Relaxed crystal structures

ZrRuF8 (P4/mmm), relaxed in r2SCAN+rVV10:
{"group": "P4/mmm", "cell": {"a": 4.886, "c": 5.173}, "sites": [["Zr", "1a", 0, 0, 0], ["Ru", "1c", 0.5, 0.5, 0], ["F", "8r", 0.2575, 0.2575, 0.2218]]}

ZrRuF8 (Cccm), relaxed in r2SCAN+rVV10:
{"group": "Cccm", "cell": {"a": 11.981, "b": 6.516, "c": 7.144}, "sites": [["Zr", "4a", 0, 0, 0.25], ["Ru", "4e", 0.25, 0.25, 0], ["F", "16m", 0.1332, 0.1971, 0.1883], ["F", "8l", -0.0542, 0.1471, 0], ["F", "8l", 0.2118, 0.5225, 0]]}

ZrRuF8 (Cmmm), relaxed in r2SCAN+rVV10:
{"group": "Cmmm", "cell": {"a": 5.67, "b": 7.739, "c": 5.736}, "sites": [["Zr", "2a", 0, 0, 0], ["Ru", "2c", 0.5, 0, 0.5], ["F", "4i", 0, 0.2506, 0], ["F", "4j", 0, 0.2628, 0.5], ["F", "8o", 0.2515, 0, 0.2601]]}

ZrRuF8 (C2/m), relaxed in r2SCAN+rVV10:
{"group": "C2/m", "cell": {"a": 10.299, "b": 11.979, "c": 5.281, "beta": 126.87}, "sites": [["Zr", "4i", 0.2019, 0, -0.0045], ["Ru", "4g", 0, 0.2786, 0], ["F", "2a", 0, 0, 0], ["F", "2c", 0, 0, 0.5], ["F", "4i", 0.3393, 0, 0.4416], ["F", "8j", 0.1442, 0.1672, 0.0122], ["F", "8j", 0.3503, 0.1036, -0.0509], ["F", "8j", 0.107, 0.2744, 0.4292]]}

ZrRuF8 (P21/c), relaxed in r2SCAN+rVV10:
{"group": "P2_1/c", "cell": {"a": 7.844, "b": 7.643, "c": 8.22, "beta": 103.89}, "sites": [["Zr", "4e", -0.0051, 0.1569, -0.1601], ["Ru", "4e", 0.4854, 0.1429, -0.2485], ["F", "4e", 0.1511, 0.0219, 0.0342], ["F", "4e", 0.0357, 0.4174, -0.2101], ["F", "4e", -0.0398, 0.2084, -0.4557], ["F", "4e", 0.2448, 0.1235, -0.2124], ["F", "4e", 0.7284, 0.1875, -0.2704], ["F", "4e", 0.4378, 0.3934, -0.2568], ["F", "4e", 0.3697, 0.1103, -0.4693], ["F", "4e", 0.5777, 0.1543, -0.0229]]}

ZrRuF8 (P2/m), relaxed in r2SCAN+rVV10:
{"group": "P2/m", "cell": {"a": 4.771, "b": 20.523, "c": 5.44, "beta": 100.36}, "sites": [["Zr", "2i", 0, 0.2846, 0], ["Zr", "2l", 0.5, 0.3488, 0.5], ["Ru", "1a", 0, 0, 0], ["Ru", "1f", 0, 0.5, 0.5], ["Ru", "2j", 0.5, 0.1344, 0], ["F", "2m", 0.2737, 0, 0.2833], ["F", "2n", 0.1451, 0.5, 0.2113], ["F", "4o", 0.2172, 0.2037, 0.8785], ["F", "4o", 0.2213, 0.0669, 0.8517], ["F", "4o", 0.2261, 0.3698, 0.1687], ["F", "4o", 0.2368, 0.3169, 0.7394], ["F", "4o", 0.2828, 0.4305, 0.6142], ["F", "4o", 0.2881, 0.263, 0.3214], ["F", "4o", 0.3373, 0.133, 0.28]]}

ZrRuF8 (P2/m), relaxed in r2SCAN+rVV10:
{"group": "P2/m", "cell": {"a": 4.789, "b": 40.908, "c": 5.416, "beta": 100.4}, "sites": [["Ru", "1a", 0, 0, 0], ["Ru", "2j", 0.5, 0.0672, 0], ["Ru", "2j", 0.5, 0.366, 0], ["Ru", "2i", 0, 0.4332, 0], ["Ru", "1e", 0.5, 0.5, 0], ["Zr", "2i", 0, 0.1422, 0], ["Zr", "2l", 0.5, 0.1736, 0.5], ["Zr", "2l", 0.5, 0.2597, 0.5], ["Zr", "2i", 0, 0.2911, 0], ["F", "2m", 0.2718, 0, 0.2853], ["F", "4o", 0.2223, 0.0334, 0.8506], ["F", "4o", 0.3347, 0.0663, 0.2793], ["F", "4o", 0.2185, 0.102, 0.8745], ["F", "4o", 0.2962, 0.1307, 0.3157], ["F", "4o", 0.2142, 0.1592, 0.7223], ["F", "4o", 0.2395, 0.184, 0.1577], ["F", "4o", 0.2964, 0.2166, 0.5928], ["F", "4o", 0.2395, 0.2493, 0.1577], ["F", "4o", 0.2141, 0.274, 0.7223], ["F", "4o", 0.2962, 0.3026, 0.3157], ["F", "4o", 0.2185, 0.3312, 0.8745], ["F", "4o", 0.3346, 0.3669, 0.2793], ["F", "4o", 0.2218, 0.3998, 0.85], ["F", "4o", 0.2735, 0.4332, 0.2842], ["F", "4o", 0.2235, 0.4662, 0.8472], ["F", "2n", 0.3188, 0.5, 0.2706]]}

ZrRuF8 (P-1), relaxed in r2SCAN+rVV10:
{"group": "P-1", "cell": {"a": 4.783, "b": 40.519, "c": 5.439, "alpha": 91.99, "beta": 100.56, "gamma": 88.04}, "sites": [["Ru", "1a", 0, 0, 0], ["Ru", "2i", 0.5108, 0.0654, 0.1426], ["Ru", "2i", 0.0144, 0.1314, 0.2722], ["Ru", "2i", 0.523, 0.1985, 0.3761], ["Ru", "1h", 0.5, 0.5, 0.5], ["Zr", "2i", 0.0014, 0.2744, 0.4384], ["Zr", "2i", 0.4937, 0.3058, -0.0534], ["Zr", "2i", 0.5269, 0.3925, -0.0431], ["Zr", "2i", 0.0195, 0.4239, 0.4648], ["F", "2i", 0.2791, -0.009, 0.2701], ["F", "2i", 0.2273, 0.0374, -0.075], ["F", "2i", -0.2136, 0.0276, 0.2175], ["F", "2i", 0.3365, 0.057, 0.4062], ["F", "2i", 0.6843, 0.0739, -0.1216], ["F", "2i", 0.2354, 0.1031, 0.0659], ["F", "2i", -0.2069, 0.094, 0.358], ["F", "2i", 0.2909, 0.1245, 0.5484], ["F", "2i", -0.2617, 0.1381, -0.0042], ["F", "2i", 0.2345, 0.1686, 0.1852], ["F", "2i", -0.206, 0.1608, 0.4737], ["F", "2i", 0.3629, 0.1934, 0.6529], ["F", "2i", 0.682, 0.2016, 0.0967], ["F", "2i", 0.2479, 0.2365, 0.2975], ["F", "2i", -0.189, 0.2308, 0.5362], ["F", "2i", 0.2877, 0.2623, 0.7575], ["F", "2i", -0.2941, 0.2633, 0.1198], ["F", "2i", 0.1976, 0.2942, 0.1603], ["F", "2i", -0.2407, 0.2885, 0.7056], ["F", "2i", 0.2187, 0.3165, 0.6132], ["F", "2i", -0.2585, 0.3165, 0.2956], ["F", "2i", 0.3051, 0.3516, 0.042], ["F", "2i", -0.2847, 0.3467, -0.1396], ["F", "2i", 0.2779, 0.3819, 0.6086], ["F", "2i", -0.1983, 0.3816, 0.29], ["F", "2i", 0.2604, 0.4095, 0.1971], ["F", "2i", -0.1805, 0.4045, 0.7405], ["F", "2i", 0.3129, 0.4354, 0.7841], ["F", "2i", -0.2667, 0.4356, 0.1443], ["F", "2i", 0.2106, 0.4669, 0.3641], ["F", "2i", -0.2263, 0.4625, 0.5996], ["F", "2i", 0.6472, 0.5002, 0.2131]]}

ZrRuF8 (C2/c), relaxed in r2SCAN+rVV10:
{"group": "C2/c", "cell": {"a": 7.193, "b": 12.401, "c": 7.111, "beta": 118.71}, "sites": [["Zr", "4e", 0, 0.004, 0.25], ["Ru", "4e", 0, 0.4016, 0.25], ["F", "4e", 0, 0.2533, 0.25], ["F", "4e", 0, 0.549, 0.25], ["F", "8f", 0.0918, 0.0815, 0.0446], ["F", "8f", 0.2282, 0.4044, 0.5505], ["F", "8f", 0.2408, 0.4014, 0.1885]]}

ZrRuF8 (P-1), relaxed in r2SCAN+rVV10:
{"group": "P-1", "cell": {"a": 5.514, "b": 5.616, "c": 17.095, "alpha": 97.25, "beta": 92.48, "gamma": 90.61}, "sites": [["Zr", "2i", 0.1764, 0.1776, 0.077], ["Zr", "2i", 0.3094, 0.2865, 0.8493], ["Ru", "2i", 0.3881, 0.059, 0.2901], ["Ru", "2i", 0.391, 0.6226, 0.4306], ["F", "2i", 0.0212, 0.0602, 0.866], ["F", "2i", 0.0267, 0.5374, 0.8816], ["F", "2i", 0.1044, 0.0662, 0.3396], ["F", "2i", 0.115, 0.5859, 0.3658], ["F", "2i", 0.1606, 0.8645, 0.9914], ["F", "2i", 0.2335, 0.4171, 0.7549], ["F", "2i", 0.294, 0.3866, 0.5006], ["F", "2i", 0.2605, 0.3178, 0.9778], ["F", "2i", 0.2615, 0.2488, 0.2106], ["F", "2i", 0.2884, 0.8643, 0.5019], ["F", "2i", 0.3075, 0.9583, 0.7611], ["F", "2i", 0.3385, 0.7666, 0.2175], ["F", "2i", 0.4722, 0.1402, 0.6319], ["F", "2i", 0.4624, 0.44, 0.1062], ["F", "2i", 0.482, 0.6484, 0.6415], ["F", "2i", 0.472, 0.9727, 0.1006]]}

ZrRuF8 (P-1), no spin, relaxed in r2SCAN+rVV10:
{"group": "P-1", "cell": {"a": 5.497, "b": 5.604, "c": 17.079, "alpha": 96.93, "beta": 92.07, "gamma": 90.6}, "sites": [["Zr", "2i", 0.175, 0.1776, 0.0765], ["Zr", "2i", 0.3112, 0.2862, 0.8477], ["Ru", "2i", 0.3878, 0.0629, 0.2916], ["Ru", "2i", 0.3914, 0.6284, 0.4308], ["F", "2i", 0.0187, 0.0667, 0.8671], ["F", "2i", 0.0324, 0.5415, 0.88], ["F", "2i", 0.096, 0.0731, 0.3412], ["F", "2i", 0.1048, 0.6152, 0.371], ["F", "2i", 0.1621, 0.8649, 0.9906], ["F", "2i", 0.2478, 0.425, 0.7535], ["F", "2i", 0.297, 0.3953, 0.504], ["F", "2i", 0.2615, 0.3192, 0.9774], ["F", "2i", 0.2582, 0.2436, 0.211], ["F", "2i", 0.2852, 0.8655, 0.5031], ["F", "2i", 0.3052, 0.9626, 0.7628], ["F", "2i", 0.3307, 0.7703, 0.2217], ["F", "2i", 0.475, 0.1296, 0.6305], ["F", "2i", 0.4547, 0.4449, 0.1072], ["F", "2i", 0.5109, 0.6423, 0.6426], ["F", "2i", 0.4693, 0.9712, 0.101]]}

ZrRuF8 (P-1), no spin, relaxed in r2SCAN+rVV10:
{"group": "P-1", "cell": {"a": 5.518, "b": 5.589, "c": 16.712, "alpha": 95.43, "beta": 93.84, "gamma": 90.64}, "sites": [["Zr", "2i", 0.1826, 0.1709, 0.0781], ["Zr", "2i", 0.2974, 0.2997, 0.845], ["Ru", "2i", 0.41, 0.0343, 0.2965], ["Ru", "2i", 0.4141, 0.59, 0.4405], ["F", "2i", 0.0094, 0.0732, 0.8633], ["F", "2i", 0.0181, 0.5494, 0.8778], ["F", "2i", 0.1206, 0.0355, 0.3438], ["F", "2i", 0.1381, 0.5721, 0.3743], ["F", "2i", 0.1601, 0.8646, 0.991], ["F", "2i", 0.222, 0.4456, 0.749], ["F", "2i", 0.2559, 0.359, 0.502], ["F", "2i", 0.2577, 0.3209, 0.9768], ["F", "2i", 0.2805, 0.2287, 0.2153], ["F", "2i", 0.288, 0.8444, 0.5032], ["F", "2i", 0.287, 0.9823, 0.7564], ["F", "2i", 0.3531, 0.7473, 0.2231], ["F", "2i", 0.4487, 0.172, 0.6234], ["F", "2i", 0.4687, 0.4323, 0.1083], ["F", "2i", 0.4768, 0.6819, 0.6331], ["F", "2i", 0.4791, 0.9627, 0.1027]]}
